Relaxed structures from a DFT study of these cases:
- the reaction Hf* + pyridine(g) → Hf(py)* (py = pyridine) at a top Hf atom (originally bonded to already come out onto the surface, 6.3 Å from its site, and has 6 F) on fluorinated monoclinic HfO2(-111), with 18.3 F per nm²
- the reaction Hf(py)* + 4 F* → Hf vacancy + HfF4(py)(g) (py = pyridine) at a top Hf atom (originally bonded to already come out onto the surface, 6.3 Å from its site, and has 6 F) on fluorinated monoclinic HfO2(-111), with 18.3 F per nm²
- the reaction Hf* + 4 F* → Hf vacancy + HfF4(g) at a top Hf atom (originally bonded to already come out onto the surface, 6.3 Å from its site, and has 6 F) on fluorinated monoclinic HfO2(-111), with 18.3 F per nm²
- the reaction Hf* + 4 F* + pyridine(g) → Hf vacancy + HfF4(py)(g) (py = pyridine) at a top Hf atom (originally bonded to already come out onto the surface, 6.3 Å from its site, and has 6 F) on fluorinated monoclinic HfO2(-111), with 18.3 F per nm²
- a top Hf atom (originally bonded to already come out onto the surface, 6.3 Å from its site, and has 6 F) carrying 1 py (py = pyridine) on fluorinated monoclinic HfO2(-111), with 18.3 F per nm²

They can include metastable forms and reference structures, such as a clean host or a free molecule. Learned potentials proposed many of the starting structures, and made any amorphous part.

A slab (C5F48H5Hf36NO48), relaxed in r2SCAN+rVV10 with the first 48 atoms held:
143
Lattice="11.8704 0 0 -4.9449 11.0328 0 0 0 30" pbc="T T F"
F 9.338 1.95 6.002
F 3.736 5.632 6
F -1.868 9.308 6
F 6.496 1.331 6.55
F 0.893 5.012 6.549
F 7.156 8.689 6.55
F 2.478 2.904 6.79
F 8.741 6.584 6.793
F 3.136 10.257 6.793
F -0.059 2.375 6.91
F 6.208 6.051 6.912
F 0.603 9.726 6.913
F 7.902 3.656 7.112
F 2.297 7.333 7.113
F -3.308 11.009 7.113
F 10.588 0.273 7.436
F 4.982 3.952 7.436
F -0.624 7.63 7.437
O 4.238 0.622 7.831
Hf 9.644 2.478 7.787
O -1.368 4.301 7.831
Hf 4.039 6.155 7.787
O 4.898 7.978 7.832
Hf -1.566 9.832 7.787
Hf 6.326 0.195 8.047
Hf 0.721 3.875 8.045
Hf 6.986 7.552 8.046
Hf 3.796 2.488 8.232
Hf -1.809 6.166 8.234
Hf 4.457 9.844 8.233
F 8.348 0.873 8.5
F 2.743 4.551 8.499
F -2.862 8.229 8.502
Hf 0.484 0.349 8.714
Hf 6.749 4.027 8.713
Hf 1.143 7.705 8.713
F 1.806 2.053 8.871
O 5.873 2.157 8.941
F 8.072 5.729 8.873
O 0.267 5.835 8.941
F 2.467 9.407 8.875
O 6.533 9.512 8.942
O -0.677 2.062 9.205
O 5.588 5.74 9.205
O -0.017 9.419 9.206
O 8.494 3.226 9.455
O 2.889 6.904 9.455
O -2.716 10.583 9.456
O 3.787 2.903 10.187
O -1.787 6.585 10.172
O 4.483 10.303 10.157
O 6.589 0.194 10.475
O 1.01 3.867 10.532
O 7.269 7.556 10.475
O 0.215 0.264 10.799
O 6.477 3.943 10.815
O 0.882 7.618 10.822
Hf 5.467 1.996 11.113
Hf -0.104 5.663 11.132
Hf 6.164 9.316 11.069
O 4.863 7.781 11.204
O 4.201 0.415 11.282
Hf -0.279 2.309 11.252
O -1.383 4.083 11.283
Hf 5.976 5.996 11.299
Hf 0.38 9.67 11.304
Hf 8.538 3.507 11.519
O 4.026 5.361 11.544
Hf 2.935 7.154 11.499
Hf -2.675 10.835 11.496
O 9.662 1.69 11.622
O -1.566 9.052 11.57
Hf 8.345 0.118 11.694
Hf -2.84 7.462 11.73
Hf 2.781 3.783 11.806
O 8.026 5.543 11.991
O 2.442 9.224 12.007
O 1.746 1.822 12.062
O 7.228 1.904 12.275
O -3.968 9.275 12.296
O 1.651 5.6 12.354
O -1.179 6.53 12.645
O 5.08 10.17 12.604
O 4.466 2.84 12.698
F -0.186 2.644 13.343
O 5.984 6.326 13.33
O 0.495 10.015 13.361
O 8.708 3.671 13.603
O 3.323 7.414 13.567
O -2.301 10.99 13.664
O 8.058 0.032 13.889
O 2.362 3.635 13.933
O -3.25 7.351 13.851
F 0.763 7.507 14.042
O 0.171 0.107 14.131
Hf 7.657 5.398 14.102
Hf 2.201 9.107 14.125
Hf 1.477 1.677 14.169
Hf 7.688 2.121 14.437
O 6.431 3.778 14.518
F -0.042 5.153 14.476
F 6.173 8.751 14.468
Hf -3.556 9.344 14.502
Hf 5.185 10.735 14.505
F 5.656 1.336 14.635
Hf 1.951 5.665 14.622
Hf -1.268 6.885 14.689
F 9.765 1.641 14.82
Hf 4.483 3.387 14.773
O -1.554 8.904 14.94
O 3.999 5.302 14.963
Hf -0.624 10.688 14.998
Hf 4.871 7.089 15.06
F 3.3 1.669 15.248
F 3.989 9.231 15.338
F 9.276 5.527 15.452
F 6.658 6.184 15.717
F 1.192 9.785 15.732
F 2.49 7.342 15.764
F 0.642 2.11 16.009
F -3.161 10.922 16.078
F 7.89 8.593 16.22
F 7.682 1.91 16.328
F 1.74 4.802 16.31
F -0.305 6.9 16.353
F 5.916 10.759 16.488
F 4.754 3.141 16.65
F 4.877 7.413 16.931
F -0.653 10.936 16.89
Hf 0.496 0.646 17.607
H 1.106 3.616 18.14
F 11.073 1.717 18.458
N 2.121 1.853 18.538
C 2.006 3.197 18.566
F -4.088 10.306 18.836
H 3.262 0.197 19.029
C 3.221 1.276 19.064
C 2.996 4.003 19.088
H 2.875 5.077 19.056
C 4.245 2.026 19.603
C 4.137 3.409 19.606
H 5.121 1.525 19.991
H 4.942 4.02 19.996

A slab (C5F48H5Hf36NO48), relaxed in r2SCAN+rVV10 with the first 48 atoms held:
143
Lattice="11.8704 0 0 -4.9449 11.0328 0 0 0 30" pbc="T T F"
F 9.338 1.95 6.002
F 3.736 5.632 6
F -1.868 9.308 6
F 6.496 1.331 6.55
F 0.893 5.012 6.549
F 7.156 8.689 6.55
F 2.478 2.904 6.79
F 8.741 6.584 6.793
F 3.136 10.257 6.793
F -0.059 2.375 6.91
F 6.208 6.051 6.912
F 0.603 9.726 6.913
F 7.902 3.656 7.112
F 2.297 7.333 7.113
F -3.308 11.009 7.113
F 10.588 0.273 7.436
F 4.982 3.952 7.436
F -0.624 7.63 7.437
O 4.238 0.622 7.831
Hf 9.644 2.478 7.787
O -1.368 4.301 7.831
Hf 4.039 6.155 7.787
O 4.898 7.978 7.832
Hf -1.566 9.832 7.787
Hf 6.326 0.195 8.047
Hf 0.721 3.875 8.045
Hf 6.986 7.552 8.046
Hf 3.796 2.488 8.232
Hf -1.809 6.166 8.234
Hf 4.457 9.844 8.233
F 8.348 0.873 8.5
F 2.743 4.551 8.499
F -2.862 8.229 8.502
Hf 0.484 0.349 8.714
Hf 6.749 4.027 8.713
Hf 1.143 7.705 8.713
F 1.806 2.053 8.871
O 5.873 2.157 8.941
F 8.072 5.729 8.873
O 0.267 5.835 8.941
F 2.467 9.407 8.875
O 6.533 9.512 8.942
O -0.677 2.062 9.205
O 5.588 5.74 9.205
O -0.017 9.419 9.206
O 8.494 3.226 9.455
O 2.889 6.904 9.455
O -2.716 10.583 9.456
O 3.788 2.895 10.178
O -1.812 6.577 10.173
O 4.479 10.278 10.175
O 6.598 0.195 10.467
O 0.967 3.81 10.467
O 7.284 7.561 10.509
O 0.226 0.262 10.809
O 6.486 3.932 10.807
O 0.854 7.637 10.808
Hf 5.501 1.966 11.048
Hf -0.097 5.641 11.083
Hf 6.154 9.321 11.102
Hf -0.297 2.291 11.249
O 4.888 7.764 11.238
O 4.2 0.432 11.276
O -1.388 4.071 11.332
Hf 5.965 5.983 11.299
Hf 0.368 9.67 11.317
Hf 8.531 3.492 11.528
O 4.039 5.348 11.515
Hf 2.912 7.132 11.511
Hf -2.668 10.839 11.51
O 9.63 1.688 11.578
O -1.583 9.043 11.569
Hf 8.36 0.1 11.729
Hf -2.857 7.459 11.745
Hf 2.724 3.831 11.758
O 7.998 5.535 12.038
O 2.413 9.222 11.99
O 1.742 1.836 12.105
O 1.656 5.588 12.117
O 7.209 1.887 12.301
O -3.966 9.287 12.36
O 4.519 2.913 12.619
O -1.182 6.5 12.63
O 5.127 10.218 12.645
F -0.266 2.465 13.353
O 5.881 6.111 13.396
O 0.446 10.03 13.375
O 3.425 7.48 13.534
O 8.687 3.63 13.634
O -2.273 10.975 13.646
O 2.432 3.653 13.884
O -3.238 7.301 13.879
O 3.102 11.022 13.91
F 0.792 7.5 13.999
Hf 7.671 5.363 14.149
Hf 2.16 9.064 14.079
Hf 1.455 1.661 14.197
F 0.097 4.984 14.269
O 0.207 0.06 14.405
F 6.128 8.628 14.418
Hf 7.712 2.043 14.473
Hf 4.526 3.255 14.521
Hf -3.523 9.319 14.541
F 5.601 1.319 14.599
Hf -1.117 6.773 14.59
Hf 5.174 10.61 14.642
O 6.45 3.705 14.689
F 9.747 1.541 14.931
Hf 4.733 6.893 14.998
O -1.496 8.716 15.004
Hf -0.675 10.587 15.123
F 3.332 1.776 15.335
O 3.978 5.028 15.289
F 9.396 5.49 15.439
F 3.827 9.136 15.359
Hf 1.787 5.033 15.49
F 0.942 2.903 15.712
F 6.663 6.134 15.742
F 1.099 9.541 15.744
F 2.597 6.931 15.807
F -2.685 10.659 15.974
F 0.156 6.302 16.184
F 7.692 8.617 16.3
F 7.588 1.797 16.353
F 5.733 10.28 16.532
F 5.134 7.668 16.807
F 4.64 0.201 16.879
F 2.029 4.553 17.28
Hf 6.458 8.849 18.158
H -2.386 10.049 18.513
C -2.112 9.01 18.638
N -3.13 8.134 18.663
H -0.009 9.373 18.748
C -2.842 6.833 18.83
C -0.788 8.622 18.774
F -4.53 10.439 18.757
H 8.177 6.166 18.868
C -0.497 7.276 18.942
F 4.831 9.465 18.922
C -1.546 6.367 18.969
H -1.369 5.307 19.104
H 0.528 6.941 19.05
F 6.297 7.249 19.201

A slab (C5F48H5Hf36NO48), relaxed in r2SCAN+rVV10 with the first 48 atoms held:
143
Lattice="11.8704 0 0 -4.9449 11.0328 0 0 0 30" pbc="T T F"
F 9.338 1.95 6.002
F 3.736 5.632 6
F -1.868 9.308 6
F 6.496 1.331 6.55
F 0.893 5.012 6.549
F 7.156 8.689 6.55
F 2.478 2.904 6.79
F 8.741 6.584 6.793
F 3.136 10.257 6.793
F -0.059 2.375 6.91
F 6.208 6.051 6.912
F 0.603 9.726 6.913
F 7.902 3.656 7.112
F 2.297 7.333 7.113
F -3.308 11.009 7.113
F 10.588 0.273 7.436
F 4.982 3.952 7.436
F -0.624 7.63 7.437
O 4.238 0.622 7.831
Hf 9.644 2.478 7.787
O -1.368 4.301 7.831
Hf 4.039 6.155 7.787
O 4.898 7.978 7.832
Hf -1.566 9.832 7.787
Hf 6.326 0.195 8.047
Hf 0.721 3.875 8.045
Hf 6.986 7.552 8.046
Hf 3.796 2.488 8.232
Hf -1.809 6.166 8.234
Hf 4.457 9.844 8.233
F 8.348 0.873 8.5
F 2.743 4.551 8.499
F -2.862 8.229 8.502
Hf 0.484 0.349 8.714
Hf 6.749 4.027 8.713
Hf 1.143 7.705 8.713
F 1.806 2.053 8.871
O 5.873 2.157 8.941
F 8.072 5.729 8.873
O 0.267 5.835 8.941
F 2.467 9.407 8.875
O 6.533 9.512 8.942
O -0.677 2.062 9.205
O 5.588 5.74 9.205
O -0.017 9.419 9.206
O 8.494 3.226 9.455
O 2.889 6.904 9.455
O -2.716 10.583 9.456
O 3.787 2.895 10.177
O -1.814 6.576 10.174
O 4.481 10.278 10.175
O 6.599 0.196 10.466
O 0.966 3.809 10.466
O 7.286 7.562 10.509
O 0.226 0.261 10.81
O 6.486 3.932 10.807
O 0.854 7.637 10.807
Hf 5.5 1.966 11.048
Hf -0.099 5.641 11.082
Hf 6.159 9.319 11.101
Hf -0.297 2.291 11.249
O 4.889 7.765 11.237
O 4.2 0.432 11.277
O -1.388 4.07 11.336
Hf 5.965 5.983 11.299
Hf 0.367 9.669 11.316
Hf 8.529 3.493 11.529
O 4.038 5.348 11.512
Hf 2.913 7.131 11.509
Hf -2.669 10.838 11.514
O 9.629 1.688 11.577
O -1.583 9.043 11.568
Hf 8.358 0.1 11.725
Hf 2.722 3.832 11.757
Hf -2.858 7.46 11.751
O 7.998 5.536 12.042
O 2.415 9.221 11.986
O 1.74 1.836 12.107
O 1.655 5.588 12.116
O 7.209 1.887 12.299
O -3.968 9.287 12.368
O 4.518 2.917 12.617
O -1.181 6.501 12.631
O 5.133 10.218 12.646
F -0.27 2.449 13.356
O 5.878 6.114 13.392
O 0.447 10.024 13.372
O 3.425 7.475 13.532
O 8.681 3.629 13.634
O -2.274 10.979 13.649
O 2.428 3.654 13.886
O -3.236 7.301 13.886
O 3.104 11.02 13.904
F 0.795 7.49 14.005
Hf 2.159 9.058 14.073
Hf 1.457 1.659 14.2
Hf 7.667 5.365 14.153
F 0.097 4.981 14.271
O 0.209 0.055 14.446
F 6.133 8.635 14.45
Hf 7.708 2.042 14.471
Hf 4.524 3.256 14.519
F 5.6 1.319 14.58
Hf -1.117 6.767 14.592
Hf -3.513 9.316 14.568
Hf 5.171 10.61 14.632
O 6.449 3.703 14.699
F 9.745 1.54 14.927
Hf 4.731 6.892 15.001
O -1.483 8.712 15.003
Hf -0.665 10.589 15.127
F 3.332 1.784 15.339
O 3.976 5.029 15.287
F 3.828 9.131 15.35
F 9.395 5.483 15.434
Hf 1.785 5.03 15.493
F 0.937 2.901 15.714
F 6.643 6.142 15.731
F 1.109 9.539 15.741
F 2.591 6.926 15.809
F -2.645 10.651 15.981
F 0.145 6.292 16.197
F 7.591 1.766 16.35
F 7.723 8.621 16.327
F 5.655 10.3 16.569
F 5.099 7.66 16.828
F 4.679 0.225 16.864
F 2.058 4.533 17.277
Hf 6.394 8.919 18.14
F -4.244 10.378 18.335
F 7.141 7.194 18.513
F 4.662 9.255 18.888
H -3.236 9.894 20.229
N 6.817 8.96 20.453
H 5.021 8.036 20.843
C -3.893 9.415 20.943
C 5.949 8.373 21.286
C -3.561 9.297 22.282
C 6.21 8.217 22.636
H -2.613 9.682 22.632
C 7.412 8.686 23.145
H 5.477 7.736 23.27
H 7.645 8.577 24.197
